Relaxed crystal structures

Li2ZnMnF6 (R-3), relaxed in r2SCAN+U:
{"group": "R-3", "cell": {"a": 5.103, "c": 14.831}, "sites": [["Li", "6c", 0, 0, 0.3039], ["Zn", "3a", 0, 0, 0], ["Mn", "3b", 0, 0, 0.5], ["F", "18f", 0.009, 0.3201, 0.5935]]}

LiMn2F7 (C2/c), relaxed in r2SCAN+U:
{"group": "C2/c", "cell": {"a": 16.83, "b": 4.736, "c": 5.66, "beta": 93.49}, "sites": [["Li", "4c", 0.25, 0.25, 0], ["Mn", "8f", 0.1047, 0.2573, 0.2917], ["F", "4e", 0, 0.0993, 0.25], ["F", "8f", 0.2062, 0.4026, 0.301], ["F", "8f", 0.0721, 0.5568, 0.1059], ["F", "8f", 0.1403, 0.9462, 0.4716]]}

LiMnGaF7 (Cc), relaxed in r2SCAN+U:
{"group": "Cc", "cell": {"a": 16.869, "b": 4.758, "c": 5.46, "beta": 92.4}, "sites": [["Li", "4a", 0.25, 0.2366, 0], ["Mn", "4a", 0.1041, 0.2584, 0.2998], ["Ga", "4a", 0.896, 0.2576, 0.209], ["F", "4a", -0.0012, 0.1045, 0.2585], ["F", "4a", 0.2054, 0.4019, 0.3044], ["F", "4a", 0.0706, 0.5666, 0.1258], ["F", "4a", 0.1398, 0.9422, 0.4723], ["F", "4a", 0.7952, 0.4027, 0.1973], ["F", "4a", 0.9277, 0.5588, 0.4227], ["F", "4a", 0.864, 0.9435, 1.0041]]}

LiMnAlF7 (Cc), relaxed in r2SCAN+U:
{"group": "Cc", "cell": {"a": 16.81, "b": 4.714, "c": 5.315, "beta": 92.72}, "sites": [["Li", "4a", 0.25, 0.2342, 0], ["Mn", "4a", 0.1016, 0.2599, 0.2956], ["Al", "4a", 0.8949, 0.2574, 0.2095], ["F", "4a", 0.9947, 0.1147, 0.2463], ["F", "4a", 0.2038, 0.4019, 0.3039], ["F", "4a", 0.0675, 0.5789, 0.1316], ["F", "4a", 0.1384, 0.9376, 0.4644], ["F", "4a", 0.7974, 0.3918, 0.1964], ["F", "4a", 0.9226, 0.5347, 0.4396], ["F", "4a", 0.867, 0.9648, 0.9877]]}

LiMnScF7 (Cc), relaxed in r2SCAN+U:
{"group": "Cc", "cell": {"a": 17.144, "b": 4.869, "c": 5.684, "beta": 91.45}, "sites": [["Li", "4a", 0.25, 0.2216, 0], ["Mn", "4a", 0.1103, 0.2576, 0.3058], ["Sc", "4a", 0.8989, 0.2546, 0.2022], ["F", "4a", 0.0087, 0.1054, 0.2817], ["F", "4a", 0.209, 0.4016, 0.3002], ["F", "4a", 0.0769, 0.5422, 0.1151], ["F", "4a", 0.145, 0.957, 0.4864], ["F", "4a", 0.7946, 0.4155, 0.2003], ["F", "4a", 0.9313, 0.5818, 0.3999], ["F", "4a", 0.8624, 0.923, 0.0107]]}

Li2Mn3F12 (R-3), relaxed in r2SCAN+U:
{"group": "R-3", "cell": {"a": 4.867, "c": 26.812}, "sites": [["Li", "6c", 0, 0, 0.1667], ["Mn", "3a", 0, 0, 0], ["Mn", "6c", 0, 0, 0.4201], ["F", "18f", 0.0045, 0.312, 0.4583], ["F", "18f", 0.0159, 0.3086, 0.6207]]}

Li2Mn3F12 (Cmm2), relaxed in r2SCAN+U:
{"group": "Cmm2", "cell": {"a": 6.613, "b": 6.716, "c": 8.785}, "sites": [["Mn", "2a", 0, 0, 0], ["Mn", "2a", 0, 0, 0.3588], ["Mn", "2b", 0, 0.5, 0.517], ["Li", "2b", 0, 0.5, 0.1615], ["Li", "2b", 0, 0.5, 0.8436], ["F", "4d", 0.2766, 0, 0.0093], ["F", "4d", 0.3137, 0, 0.3541], ["F", "4d", 0.3139, 0, 0.6598], ["F", "4e", 0, 0.1862, 0.1619], ["F", "4e", 0, 0.2286, 0.5068], ["F", "4e", 0, 0.1931, 0.8652]]}

LiMnGaF7 (P-1), relaxed in r2SCAN+U:
{"group": "P-1", "cell": {"a": 8.76, "b": 4.765, "c": 5.456, "alpha": 89.51, "beta": 91.84, "gamma": 106.63}, "sites": [["Li", "1e", 0.5, 0.5, 0], ["Li", "1f", 0.5, 0, 0.5], ["Mn", "2i", 0.203, 0.3569, 0.2947], ["Ga", "2i", 0.2141, 0.8457, 0.7956], ["F", "2i", -0.0013, 0.1046, 0.2525], ["F", "2i", 0.4031, 0.5972, 0.3107], ["F", "2i", 0.4172, 0.8018, 0.8055], ["F", "2i", 0.1454, 0.6461, 0.0884], ["F", "2i", 0.1415, 0.506, 0.6068], ["F", "2i", 0.2758, 0.0664, 0.4968], ["F", "2i", 0.2777, 0.1979, 0.9782]]}

LiMnGaF7 (C2), relaxed in r2SCAN+U:
{"group": "C2", "cell": {"a": 16.797, "b": 4.806, "c": 5.44, "beta": 91.23}, "sites": [["Li", "4c", 0.2461, 0.25, 0.7226], ["Mn", "4c", 0.1036, 0.2418, 0.0424], ["Ga", "4c", 0.1038, 0.7279, 0.5427], ["F", "2a", 0, 0.0948, 0], ["F", "2b", 0, 0.8823, 0.5], ["F", "4c", 0.2031, 0.3709, 0.0553], ["F", "4c", 0.2061, 0.5802, 0.558], ["F", "4c", 0.0727, 0.5619, 0.8381], ["F", "4c", 0.0718, 0.4203, 0.351], ["F", "4c", 0.1381, 0.9105, 0.2465], ["F", "4c", 0.1385, 0.045, 0.7291]]}
